Relaxed surfaces of W24B24Al6Ba (P-42m)

Miller indices refer to the conventional cell with roughly a = 4.4 Å, c = 32.7 Å. A slab's termination, or an adsorbate's site, needn't be the most stable one. Unless it was free, the lattice is the bulk crystal's, which may come from another functional.

A (001) slab (12 Al, 48 B, 2 Ba and 48 W atoms), relaxed in r2SCAN:
110
Lattice="6.2448 0 0 0 6.2448 0 0 0 48.7405" pbc="T T F"
Ba 0 0 8.225
Al 3.122 0 9.415
Al 0 3.122 9.418
Al 1.58 1.576 10.888
Al 4.665 1.576 10.888
Al 1.58 4.669 10.888
Al 4.665 4.669 10.888
W 0 0 12.604
W 3.122 0 12.595
W 0 3.122 12.592
W 3.122 3.122 12.626
B 1.559 1.56 13.273
B 4.686 1.56 13.273
B 1.559 4.685 13.273
B 4.686 4.685 13.273
B 1.563 0 14.303
B 4.681 0 14.303
B 1.558 3.122 14.311
B 4.687 3.122 14.311
W 0 1.562 15.033
W 3.122 1.559 15.037
W 0 4.682 15.033
W 3.122 4.686 15.037
W 1.562 0 16.799
W 4.683 0 16.799
W 1.561 3.122 16.799
W 4.683 3.122 16.799
B 0 1.561 17.505
B 3.122 1.562 17.507
B 0 4.684 17.505
B 3.122 4.683 17.507
B 1.561 1.561 18.555
B 4.684 1.561 18.555
B 1.561 4.684 18.555
B 4.684 4.684 18.555
W 0 0 19.245
W 3.122 0 19.246
W 0 3.122 19.245
W 3.122 3.122 19.245
W 1.561 1.561 21.04
W 4.684 1.561 21.04
W 1.561 4.683 21.04
W 4.684 4.683 21.04
B 0 0 21.73
B 3.122 0 21.73
B 0 3.122 21.729
B 3.122 3.122 21.73
B 0 1.561 22.783
B 3.122 1.561 22.783
B 0 4.684 22.783
B 3.122 4.684 22.783
W 1.561 0 23.472
W 4.684 0 23.472
W 1.561 3.122 23.472
W 4.684 3.122 23.472
W 0 1.561 25.268
W 3.122 1.561 25.268
W 0 4.683 25.268
W 3.122 4.684 25.268
B 1.561 0 25.958
B 4.684 0 25.958
B 1.561 3.122 25.957
B 4.683 3.122 25.957
B 0 0 27.01
B 3.122 0 27.011
B 0 3.122 27.011
B 3.122 3.122 27.011
W 1.561 1.561 27.701
W 4.684 1.561 27.701
W 1.561 4.683 27.701
W 4.684 4.683 27.701
W 0 0 29.496
W 3.122 0 29.494
W 0 3.122 29.496
W 3.122 3.122 29.496
B 1.561 1.561 30.185
B 4.683 1.561 30.185
B 1.561 4.683 30.185
B 4.683 4.683 30.185
B 1.561 0 31.234
B 4.684 0 31.234
B 1.562 3.122 31.236
B 4.683 3.122 31.236
W 0 1.561 31.941
W 3.122 1.56 31.942
W 0 4.684 31.941
W 3.122 4.685 31.942
W 1.563 0 33.703
W 4.682 0 33.703
W 1.56 3.122 33.707
W 4.685 3.122 33.707
B 0 1.565 34.429
B 3.122 1.559 34.437
B 0 4.68 34.429
B 3.122 4.686 34.437
B 1.563 1.564 35.468
B 4.682 1.564 35.468
B 1.563 4.681 35.468
B 4.682 4.681 35.468
W 0 0 36.114
W 3.122 0 36.146
W 0 3.122 36.149
W 3.122 3.122 36.137
Al 1.547 1.543 37.853
Al 4.698 1.543 37.853
Al 1.547 4.702 37.853
Al 4.698 4.702 37.853
Al 3.122 0 39.326
Al 0 3.122 39.323
Ba 3.122 3.122 40.515

A (001) slab (6 Al, 24 B, 1 Ba and 24 W atoms), relaxed in r2SCAN with the first 44 atoms held:
55
Lattice="4.4157 0 0 0 4.4157 0 0 0 47.3056" pbc="T T F"
W 0 0 12.598
W 2.208 2.208 12.605
B 2.208 0 13.27
B 0 2.208 13.27
B 1.107 1.107 14.305
B 3.309 3.309 14.305
W 3.314 1.101 15.035
W 1.101 3.314 15.035
W 1.106 1.106 16.797
W 3.309 3.309 16.797
B 3.314 1.102 17.503
B 1.102 3.314 17.503
B 2.208 0 18.555
B 0 2.208 18.555
W 0 0 19.242
W 2.208 2.208 19.242
W 2.208 0 21.039
W 0 2.208 21.039
B 0 0 21.729
B 2.208 2.208 21.728
B 3.312 1.104 22.783
B 1.104 3.312 22.783
W 1.104 1.104 23.471
W 3.312 3.312 23.471
W 3.312 1.104 25.269
W 1.104 3.312 25.269
B 1.104 1.104 25.958
B 3.312 3.312 25.958
B 0 0 27.012
B 2.208 2.208 27.012
W 2.208 0 27.701
W 0 2.208 27.701
W 0 0 29.498
W 2.208 2.208 29.498
B 2.208 0 30.185
B 0 2.208 30.185
B 1.102 1.102 31.238
B 3.314 3.314 31.238
W 3.309 1.106 31.944
W 1.106 3.309 31.944
W 1.101 1.101 33.706
W 3.314 3.314 33.706
B 3.309 1.107 34.435
B 1.107 3.309 34.435
Ba 0 0 8.166
Al 2.208 2.208 9.396
Al 2.208 0 10.894
Al 0 2.208 10.894
B 2.208 0 35.477
B 0 2.208 35.477
W 0 0 36.131
W 2.208 2.208 36.141
Al 2.208 0 37.905
Al 0 2.208 37.905
Al 2.208 2.208 39.458
